Relaxed structures: Fm-3m Cs2TeCl6(110) on P21/m HfS3(001)

1 cell of Cs2TeCl6(110) on 4 of HfS3(001), with [1-10] along [010]; the film is strained by −1.8% and −2.2% in the plane and +1.8% along its normal. The learned potential PET-MAD placed the film on the substrate, for up to three pairs of terminations. DFT then relaxed up to 6 Å on each side of the interface, with the rest of the substrate held and the rest of the film rigid, and the same atoms of each slab alone.

The interface (30 Cl, 10 Cs, 24 Hf, 72 S and 5 Te atoms), relaxed in r2SCAN+rVV10:
141
Lattice="7.1818 0 0 0 10.1914 0 0 0 60.48" pbc="T T F"
S 0.893 1.917 7.863
S 4.484 1.917 7.863
S 0.899 4.937 7.853
S 4.49 4.937 7.853
S 0.893 7.012 7.863
S 4.484 7.012 7.863
S 0.899 10.032 7.853
S 4.49 10.032 7.853
Hf 2.691 0.877 9.412
Hf 6.282 0.877 9.412
Hf 2.691 5.973 9.412
Hf 6.282 5.973 9.412
S 2.692 3.425 10.312
S 6.283 3.425 10.312
S 2.692 8.521 10.312
S 6.283 8.521 10.312
S 0.897 0.874 11.26
S 4.488 0.874 11.26
S 0.897 5.97 11.26
S 4.488 5.97 11.26
Hf 0.898 3.423 12.157
Hf 4.489 3.423 12.157
Hf 0.898 8.519 12.157
Hf 4.489 8.519 12.157
S 2.693 2.38 13.703
S 6.284 2.38 13.703
S 2.693 4.452 13.718
S 6.284 4.452 13.718
S 2.693 7.475 13.703
S 6.284 7.475 13.703
S 2.693 9.548 13.718
S 6.284 9.548 13.718
S 0.898 1.025 16.76
S 4.489 1.025 16.76
S 0.898 3.098 16.776
S 4.489 3.098 16.776
S 0.898 6.12 16.76
S 4.489 6.12 16.76
S 0.898 8.193 16.776
S 4.489 8.193 16.776
Hf 2.693 2.054 18.321
Hf 6.284 2.054 18.321
Hf 2.693 7.149 18.321
Hf 6.284 7.149 18.321
S 2.693 4.603 19.223
S 6.284 4.603 19.223
S 2.693 9.698 19.223
S 6.284 9.698 19.223
S 0.898 2.053 20.174
S 4.489 2.053 20.174
S 0.898 7.149 20.174
S 4.489 7.149 20.174
Hf 0.898 4.602 21.076
Hf 4.489 4.602 21.076
Hf 0.898 9.698 21.076
Hf 4.489 9.698 21.076
S 2.693 0.535 22.637
S 6.284 0.535 22.637
S 2.693 3.558 22.621
S 6.284 3.558 22.621
S 2.693 5.631 22.637
S 6.284 5.631 22.637
S 2.693 8.654 22.621
S 6.284 8.654 22.621
S 0.898 2.203 25.679
S 4.489 2.203 25.679
S 0.898 4.276 25.694
S 4.489 4.276 25.694
S 0.898 7.299 25.679
S 4.489 7.299 25.679
S 0.898 9.372 25.694
S 4.489 9.372 25.694
Hf 2.693 3.232 27.24
Hf 6.284 3.232 27.24
Hf 2.693 8.328 27.24
Hf 6.284 8.328 27.24
S 2.694 0.688 28.141
S 6.285 0.688 28.146
S 2.694 5.779 28.142
S 6.285 5.778 28.147
S 0.898 3.232 29.1
S 4.489 3.232 29.1
S 0.899 8.328 29.094
S 4.488 8.328 29.094
Hf 0.904 0.692 30
Hf 4.484 0.692 30
Hf 0.904 5.774 30.001
Hf 4.484 5.774 30.001
S 2.694 6.819 31.537
S 6.285 6.825 31.532
S 2.695 9.833 31.53
S 6.286 9.829 31.526
S 2.693 1.721 31.578
S 6.284 1.719 31.588
S 2.695 4.739 31.574
S 6.286 4.743 31.586
Cl 0.844 8.346 34.188
Cl 4.558 8.345 34.187
Cl 2.703 0.707 35.872
Cl 2.701 5.78 35.856
Cs 6.295 5.82 35.943
Te 2.702 8.339 35.872
Cs 6.294 0.665 35.958
Cl 0.904 8.336 37.743
Cl 4.501 8.335 37.742
Cl 0.904 3.245 37.775
Cl 4.503 3.247 37.776
Cs 2.704 0.646 39.595
Cl 6.293 0.699 39.621
Te 6.295 3.245 39.61
Cs 2.704 5.839 39.592
Cl 6.296 5.788 39.623
Cl 0.895 3.243 41.418
Cl 4.512 3.245 41.417
Cl 0.92 8.34 41.519
Cl 4.487 8.338 41.519
Cl 2.707 0.7 43.335
Cs 6.294 0.713 43.336
Cl 2.699 5.787 43.337
Cs 6.295 5.774 43.336
Te 2.704 8.339 43.336
Cl 0.921 8.341 45.153
Cl 4.486 8.338 45.154
Cl 0.896 3.242 45.255
Cl 4.511 3.244 45.255
Cs 2.704 0.678 47.073
Cl 6.29 0.691 47.074
Te 6.295 3.243 47.072
Cs 2.703 5.808 47.072
Cl 6.298 5.795 47.071
Cl 0.89 3.242 48.922
Cl 4.514 3.244 48.917
Cl 0.934 8.335 48.994
Cl 4.477 8.332 48.993
Cs 6.297 0.614 50.706
Cs 6.299 5.87 50.717
Cl 2.704 0.706 50.831
Cl 2.7 5.777 50.844
Te 2.706 8.339 50.895
Cl 0.871 8.343 52.608
Cl 4.539 8.34 52.61

The strained slab of Fm-3m Cs2TeCl6(110) alone (30 Cl, 10 Cs and 5 Te atoms), relaxed in r2SCAN+rVV10:
45
Lattice="7.1818 0 0 0 10.1914 0 0 0 32" pbc="T T F"
Cl 0.878 8.342 6.737
Cl 4.536 8.341 6.737
Te 2.707 8.338 8.442
Cl 2.707 0.704 8.515
Cl 2.706 5.78 8.506
Cs 6.299 5.862 8.649
Cs 6.298 0.621 8.656
Cl 0.921 8.335 10.348
Cl 4.493 8.335 10.348
Cl 0.906 3.243 10.443
Cl 4.506 3.244 10.443
Cs 2.707 0.634 12.244
Cs 2.706 5.849 12.243
Cl 6.296 0.694 12.292
Te 6.296 3.242 12.281
Cl 6.297 5.788 12.293
Cl 0.897 3.241 14.088
Cl 4.513 3.243 14.088
Cl 0.922 8.338 14.189
Cl 4.488 8.335 14.189
Cl 2.709 0.697 16.006
Cs 6.295 0.71 16.007
Cl 2.701 5.784 16.008
Cs 6.297 5.772 16.007
Te 2.705 8.337 16.006
Cl 0.922 8.339 17.824
Cl 4.488 8.336 17.825
Cl 0.897 3.24 17.926
Cl 4.513 3.242 17.926
Cs 2.706 0.676 19.744
Cl 6.292 0.689 19.744
Te 6.296 3.241 19.743
Cs 2.704 5.806 19.743
Cl 6.3 5.793 19.742
Cl 0.892 3.24 21.593
Cl 4.516 3.242 21.588
Cl 0.935 8.332 21.665
Cl 4.478 8.329 21.664
Cs 6.299 0.612 23.377
Cs 6.301 5.868 23.388
Cl 2.705 0.704 23.502
Cl 2.702 5.775 23.515
Te 2.707 8.336 23.566
Cl 0.873 8.341 25.279
Cl 4.541 8.338 25.28
